Relaxed structures from a DFT study of SiIN(CH3)2 adsorbed on Si-terminated NbSi2(10-12)

They can include metastable forms and reference structures, such as a clean host or a free molecule. Learned potentials proposed many of the starting structures, and made any amorphous part.

A slab (C2H6INNb27Si61), relaxed in rev-vdW-DF2 with the first 45 atoms held:
98
Lattice="14.3393 0 0 -4.658 10.7008 0 0 0 25" pbc="T T F"
Si 10.837 1.617 6
Si 6.56 2.243 6.037
Si -0.275 5.184 6
Si 9.787 5.81 6.037
Si 2.952 8.751 6
Si -1.325 9.377 6.037
Si 13.782 0.504 6.487
Si 2.67 4.071 6.487
Si 5.897 7.638 6.487
Nb 8.364 0.541 6.881
Si 4.105 1.081 6.863
Nb 11.592 4.108 6.881
Si 7.332 4.648 6.863
Nb 0.479 7.674 6.881
Si 10.559 8.215 6.863
Nb 0.284 2.986 7.313
Nb 3.511 6.553 7.313
Nb 6.738 10.12 7.313
Nb 1.702 0.082 7.744
Nb 4.929 3.648 7.744
Nb 8.156 7.215 7.744
Si 9.119 3.031 7.763
Si -1.993 6.598 7.763
Si 1.234 10.165 7.763
Si 12.238 1.901 8.138
Si 1.126 5.468 8.138
Si 4.353 9.035 8.138
Si 6.803 2.023 8.588
Si 2.526 2.649 8.626
Si 10.03 5.59 8.588
Si 5.753 6.216 8.626
Si -1.082 9.157 8.588
Si 8.981 9.783 8.626
Si 9.748 0.911 9.076
Si -1.364 4.478 9.076
Si 1.863 8.045 9.076
Nb 4.331 0.947 9.47
Si 0.071 1.487 9.451
Nb 7.558 4.514 9.47
Si 3.298 5.054 9.451
Nb 10.785 8.081 9.47
Si 6.525 8.621 9.451
Nb 10.589 3.393 9.901
Nb -0.523 6.96 9.901
Nb 2.704 10.526 9.901
Nb 11.998 0.491 10.294
Si 5.093 3.425 10.326
Nb 0.898 4.062 10.303
Si 8.306 6.99 10.319
Nb 4.12 7.625 10.307
Si -2.794 10.577 10.34
Si 8.225 2.301 10.71
Si 11.454 5.862 10.704
Si 0.355 9.417 10.693
Si 2.73 2.42 11.199
Si 12.835 3.055 11.161
Si 1.718 6.629 11.178
Si 4.948 10.197 11.181
Si 5.949 5.995 11.27
Si 9.152 9.573 11.284
Si 5.741 1.301 11.697
Si 8.932 4.884 11.708
Si -2.153 8.436 11.689
Nb 3.515 4.944 12.04
Nb 6.761 8.509 12.038
Nb 0.309 1.394 12.091
Si 10.454 1.913 12.211
Si -0.661 5.469 12.22
Si 2.583 9.026 12.216
Nb 3.381 0.208 12.421
Nb 6.59 3.762 12.417
Nb 9.813 7.32 12.395
Si 12.212 0.261 12.908
Nb 7.971 0.886 12.871
Si 1.124 3.859 12.917
Nb 11.192 4.453 12.859
Si 4.375 7.359 12.948
Nb 0.077 8.025 12.862
Si 4.227 2.652 13.139
Si 7.45 6.197 13.215
Si -3.64 9.718 13.269
Si 12.879 2.679 13.58
Si 8.92 3.296 13.61
Si 1.707 6.201 13.589
Si -2.207 6.858 13.598
Si 4.931 9.733 13.58
Si 1.062 10.418 13.604
Si 1.765 1.186 14.255
N -3.516 10.28 15.134
H 13.454 0.203 15.303
H -1.552 9.541 15.468
C 9.541 10.335 15.874
H 9.166 9.312 16.037
C -2.517 9.589 15.986
H -2.858 8.566 16.21
I 1.959 2.709 16.292
H 0.022 0.128 16.845
H -2.404 10.153 16.925

A slab (C2H6INNb27Si61), relaxed in rev-vdW-DF2 with the first 45 atoms held:
98
Lattice="14.3393 0 0 -4.658 10.7008 0 0 0 25" pbc="T T F"
Si 10.837 1.617 6
Si 6.56 2.243 6.037
Si -0.275 5.184 6
Si 9.787 5.81 6.037
Si 2.952 8.751 6
Si -1.325 9.377 6.037
Si 13.782 0.504 6.487
Si 2.67 4.071 6.487
Si 5.897 7.638 6.487
Nb 8.364 0.541 6.881
Si 4.105 1.081 6.863
Nb 11.592 4.108 6.881
Si 7.332 4.648 6.863
Nb 0.479 7.674 6.881
Si 10.559 8.215 6.863
Nb 0.284 2.986 7.313
Nb 3.511 6.553 7.313
Nb 6.738 10.12 7.313
Nb 1.702 0.082 7.744
Nb 4.929 3.648 7.744
Nb 8.156 7.215 7.744
Si 9.119 3.031 7.763
Si -1.993 6.598 7.763
Si 1.234 10.165 7.763
Si 12.238 1.901 8.138
Si 1.126 5.468 8.138
Si 4.353 9.035 8.138
Si 6.803 2.023 8.588
Si 2.526 2.649 8.626
Si 10.03 5.59 8.588
Si 5.753 6.216 8.626
Si -1.082 9.157 8.588
Si 8.981 9.783 8.626
Si 9.748 0.911 9.076
Si -1.364 4.478 9.076
Si 1.863 8.045 9.076
Nb 4.331 0.947 9.47
Si 0.071 1.487 9.451
Nb 7.558 4.514 9.47
Si 3.298 5.054 9.451
Nb 10.785 8.081 9.47
Si 6.525 8.621 9.451
Nb 10.589 3.393 9.901
Nb -0.523 6.96 9.901
Nb 2.704 10.526 9.901
Nb 12.004 0.495 10.31
Si 5.092 3.439 10.317
Nb 0.903 4.055 10.313
Si 8.312 6.995 10.323
Nb 4.122 7.62 10.297
Si -2.818 10.56 10.312
Si 8.224 2.297 10.706
Si 11.449 5.869 10.711
Si 0.349 9.435 10.705
Si 12.832 3.072 11.181
Si 1.717 6.63 11.178
Si 9.173 9.562 11.243
Si 4.952 10.199 11.181
Si 2.747 2.424 11.295
Si 5.956 6.002 11.255
Si 8.941 4.903 11.713
Si -2.183 8.448 11.701
Si 5.668 1.344 11.791
Nb 0.301 1.39 12.033
Nb 3.53 4.97 12.028
Nb 6.763 8.518 12.041
Si 10.472 1.897 12.218
Si -0.653 5.46 12.217
Si 2.599 9.023 12.2
Nb 3.339 0.154 12.4
Nb 6.603 3.774 12.398
Nb 9.814 7.341 12.41
Si 12.272 0.232 12.95
Nb 7.971 0.892 12.852
Nb 11.199 4.461 12.87
Si 4.381 7.366 12.932
Nb 0.082 8.021 12.854
Si 1.154 3.803 12.956
Si 7.42 6.204 13.216
Si -3.71 9.771 13.211
Si 4.231 2.797 13.293
Si 12.811 2.602 13.579
Si 8.936 3.283 13.588
Si 1.699 6.185 13.585
Si -2.18 6.862 13.611
Si 4.927 9.746 13.582
Si 1.017 10.396 13.675
Si 3.546 1.082 14.77
N 5.125 0.4 15.513
H 6.271 2.185 15.543
H -0.478 9.227 15.882
C 6.051 1.332 16.197
H 6.992 0.808 16.432
C 0.209 9.923 16.386
H 1.158 9.405 16.593
I 2.12 1.819 16.685
H 5.59 1.696 17.129
H -0.245 10.256 17.332

A slab (C2H6INNb27Si61), relaxed in rev-vdW-DF2 with the first 45 atoms held:
98
Lattice="14.3393 0 0 -4.658 10.7008 0 0 0 25" pbc="T T F"
Si 10.837 1.617 6
Si 6.56 2.243 6.037
Si -0.275 5.184 6
Si 9.787 5.81 6.037
Si 2.952 8.751 6
Si -1.325 9.377 6.037
Si 13.782 0.504 6.487
Si 2.67 4.071 6.487
Si 5.897 7.638 6.487
Nb 8.364 0.541 6.881
Si 4.105 1.081 6.863
Nb 11.592 4.108 6.881
Si 7.332 4.648 6.863
Nb 0.479 7.674 6.881
Si 10.559 8.215 6.863
Nb 0.284 2.986 7.313
Nb 3.511 6.553 7.313
Nb 6.738 10.12 7.313
Nb 1.702 0.082 7.744
Nb 4.929 3.648 7.744
Nb 8.156 7.215 7.744
Si 9.119 3.031 7.763
Si -1.993 6.598 7.763
Si 1.234 10.165 7.763
Si 12.238 1.901 8.138
Si 1.126 5.468 8.138
Si 4.353 9.035 8.138
Si 6.803 2.023 8.588
Si 2.526 2.649 8.626
Si 10.03 5.59 8.588
Si 5.753 6.216 8.626
Si -1.082 9.157 8.588
Si 8.981 9.783 8.626
Si 9.748 0.911 9.076
Si -1.364 4.478 9.076
Si 1.863 8.045 9.076
Nb 4.331 0.947 9.47
Si 0.071 1.487 9.451
Nb 7.558 4.514 9.47
Si 3.298 5.054 9.451
Nb 10.785 8.081 9.47
Si 6.525 8.621 9.451
Nb 10.589 3.393 9.901
Nb -0.523 6.96 9.901
Nb 2.704 10.526 9.901
Nb 12.003 0.491 10.306
Si 5.085 3.428 10.33
Nb 0.9 4.055 10.304
Si 8.308 6.991 10.331
Nb 4.118 7.63 10.309
Si -2.794 10.556 10.322
Si 8.218 2.303 10.717
Si 11.444 5.863 10.724
Si 0.336 9.436 10.706
Si 12.852 3.042 11.155
Si 5.949 6 11.245
Si 1.723 6.634 11.185
Si 9.175 9.565 11.233
Si 4.945 10.199 11.182
Si 2.737 2.43 11.253
Si 5.705 1.334 11.722
Si 8.944 4.893 11.653
Si -2.186 8.463 11.713
Nb 0.32 1.379 12.034
Nb 3.533 4.951 12.041
Nb 6.757 8.516 12.03
Si 10.481 1.862 12.22
Si -0.647 5.456 12.213
Si 2.578 9.037 12.223
Nb 3.354 0.201 12.416
Nb 6.588 3.789 12.434
Nb 9.787 7.332 12.475
Si 12.298 0.193 12.947
Nb 7.968 0.876 12.874
Si 1.153 3.812 12.94
Nb 11.189 4.428 12.85
Si 4.373 7.356 12.946
Nb 0.087 8.033 12.853
Si 4.189 2.645 13.219
Si 7.449 6.227 13.212
Si -3.706 9.793 13.189
Si 12.846 2.605 13.547
Si 8.914 3.265 13.537
Si 1.704 6.187 13.589
Si 4.918 9.723 13.579
Si 1.035 10.422 13.609
Si -2.149 6.851 13.678
Si 10.092 5.909 14.706
N -2.703 6.711 15.542
H -3.575 8.632 15.746
H -1.677 4.866 15.777
C -1.833 5.802 16.33
C -2.889 7.972 16.293
H -1.918 8.479 16.414
H -0.861 6.289 16.508
I 8.649 5.54 16.77
H -2.317 5.58 17.294
H -3.315 7.745 17.282

A slab (C2H6INNb27Si61), relaxed in rev-vdW-DF2 with the first 45 atoms held:
98
Lattice="14.3393 0 0 -4.658 10.7008 0 0 0 25" pbc="T T F"
Si 10.837 1.617 6
Si 6.56 2.243 6.037
Si -0.275 5.184 6
Si 9.787 5.81 6.037
Si 2.952 8.751 6
Si -1.325 9.377 6.037
Si 13.782 0.504 6.487
Si 2.67 4.071 6.487
Si 5.897 7.638 6.487
Nb 8.364 0.541 6.881
Si 4.105 1.081 6.863
Nb 11.592 4.108 6.881
Si 7.332 4.648 6.863
Nb 0.479 7.674 6.881
Si 10.559 8.215 6.863
Nb 0.284 2.986 7.313
Nb 3.511 6.553 7.313
Nb 6.738 10.12 7.313
Nb 1.702 0.082 7.744
Nb 4.929 3.648 7.744
Nb 8.156 7.215 7.744
Si 9.119 3.031 7.763
Si -1.993 6.598 7.763
Si 1.234 10.165 7.763
Si 12.238 1.901 8.138
Si 1.126 5.468 8.138
Si 4.353 9.035 8.138
Si 6.803 2.023 8.588
Si 2.526 2.649 8.626
Si 10.03 5.59 8.588
Si 5.753 6.216 8.626
Si -1.082 9.157 8.588
Si 8.981 9.783 8.626
Si 9.748 0.911 9.076
Si -1.364 4.478 9.076
Si 1.863 8.045 9.076
Nb 4.331 0.947 9.47
Si 0.071 1.487 9.451
Nb 7.558 4.514 9.47
Si 3.298 5.054 9.451
Nb 10.785 8.081 9.47
Si 6.525 8.621 9.451
Nb 10.589 3.393 9.901
Nb -0.523 6.96 9.901
Nb 2.704 10.526 9.901
Nb 12.015 0.489 10.307
Si 5.084 3.421 10.317
Nb 0.896 4.048 10.295
Si 8.326 6.993 10.338
Nb 4.114 7.628 10.307
Si -2.794 10.57 10.311
Si 8.219 2.304 10.705
Si 11.43 5.868 10.715
Si 0.336 9.435 10.703
Si 2.726 2.43 11.246
Si 12.831 3.062 11.173
Si 5.932 5.978 11.202
Si 1.729 6.627 11.17
Si 4.947 10.205 11.177
Si 9.178 9.546 11.32
Si 5.72 1.328 11.704
Si 8.925 4.9 11.725
Si -2.212 8.454 11.74
Nb 0.307 1.399 12.025
Nb 3.534 4.942 12.04
Nb 6.744 8.512 12.024
Si 10.445 1.888 12.197
Si -0.608 5.443 12.193
Si 2.58 9.027 12.207
Nb 3.381 0.204 12.378
Nb 6.584 3.763 12.398
Nb 9.746 7.321 12.529
Nb 11.196 4.439 12.846
Nb 0.088 8.02 12.844
Si 12.225 0.239 12.932
Nb 7.966 0.883 12.859
Si 1.168 3.782 12.938
Si 4.388 7.352 12.945
Si 4.203 2.634 13.198
Si 7.305 6.198 13.173
Si -3.585 9.924 13.248
Si 12.82 2.607 13.576
Si 8.934 3.271 13.595
Si 1.707 6.175 13.563
Si -2.174 6.806 13.594
Si 4.889 9.708 13.576
Si 1.035 10.416 13.589
Si -3.286 8.373 14.962
N 9.469 7.568 15.178
H 8.379 9.395 15.151
H 10.305 5.667 15.642
H 7.418 7.953 15.569
C 8.397 8.442 15.698
H 8.536 5.775 15.821
C 9.483 6.319 15.968
H 8.558 8.645 16.772
H 9.603 6.547 17.042
I -2.401 9.102 17.194

A slab (C2H6INNb27Si61), relaxed in rev-vdW-DF2 with the first 45 atoms held:
98
Lattice="14.3393 0 0 -4.658 10.7008 0 0 0 25" pbc="T T F"
Si 10.837 1.617 6
Si 6.56 2.243 6.037
Si -0.275 5.184 6
Si 9.787 5.81 6.037
Si 2.952 8.751 6
Si -1.325 9.377 6.037
Si 13.782 0.504 6.487
Si 2.67 4.071 6.487
Si 5.897 7.638 6.487
Nb 8.364 0.541 6.881
Si 4.105 1.081 6.863
Nb 11.592 4.108 6.881
Si 7.332 4.648 6.863
Nb 0.479 7.674 6.881
Si 10.559 8.215 6.863
Nb 0.284 2.986 7.313
Nb 3.511 6.553 7.313
Nb 6.738 10.12 7.313
Nb 1.702 0.082 7.744
Nb 4.929 3.648 7.744
Nb 8.156 7.215 7.744
Si 9.119 3.031 7.763
Si -1.993 6.598 7.763
Si 1.234 10.165 7.763
Si 12.238 1.901 8.138
Si 1.126 5.468 8.138
Si 4.353 9.035 8.138
Si 6.803 2.023 8.588
Si 2.526 2.649 8.626
Si 10.03 5.59 8.588
Si 5.753 6.216 8.626
Si -1.082 9.157 8.588
Si 8.981 9.783 8.626
Si 9.748 0.911 9.076
Si -1.364 4.478 9.076
Si 1.863 8.045 9.076
Nb 4.331 0.947 9.47
Si 0.071 1.487 9.451
Nb 7.558 4.514 9.47
Si 3.298 5.054 9.451
Nb 10.785 8.081 9.47
Si 6.525 8.621 9.451
Nb 10.589 3.393 9.901
Nb -0.523 6.96 9.901
Nb 2.704 10.526 9.901
Nb 11.998 0.495 10.307
Si 5.098 3.432 10.327
Si 8.309 6.993 10.317
Nb 4.119 7.626 10.306
Si -2.801 10.557 10.325
Nb 0.901 4.052 10.35
Si 8.23 2.296 10.707
Si 11.45 5.873 10.713
Si 0.346 9.435 10.701
Si 2.778 2.444 11.201
Si 12.832 3.072 11.178
Si 5.963 5.998 11.243
Si 1.71 6.639 11.178
Si 9.177 9.562 11.209
Si 4.951 10.198 11.176
Si 5.71 1.308 11.715
Si 8.943 4.908 11.707
Si -2.19 8.468 11.713
Nb 0.316 1.387 12.035
Nb 3.535 4.972 12.016
Nb 6.762 8.516 12.042
Si 10.471 1.904 12.206
Si -0.671 5.475 12.229
Si 2.587 9.024 12.203
Nb 6.615 3.768 12.399
Nb 9.796 7.341 12.4
Nb 3.298 0.236 12.45
Si 12.316 0.227 12.944
Nb 7.957 0.884 12.867
Nb 11.195 4.455 12.866
Si 4.395 7.36 12.946
Nb 0.065 8.032 12.859
Si 1.194 3.825 12.992
Si 7.397 6.195 13.222
Si -3.775 9.726 13.214
Si 4.342 2.773 13.265
Si 12.812 2.608 13.583
Si 8.928 3.289 13.588
Si 1.702 6.229 13.573
Si -2.204 6.863 13.611
Si 4.936 9.752 13.572
Si 1.041 10.391 13.566
Si 2.163 1.805 14.224
N 3.646 2.684 15.102
H 3.059 4.73 15.152
H 4.383 0.744 15.596
C 3.5 3.975 15.812
C 4.359 1.756 16.021
H 4.494 4.326 16.13
H 5.389 2.113 16.172
I 0.682 1.413 16.259
H 2.854 3.835 16.692
H 3.826 1.726 16.983
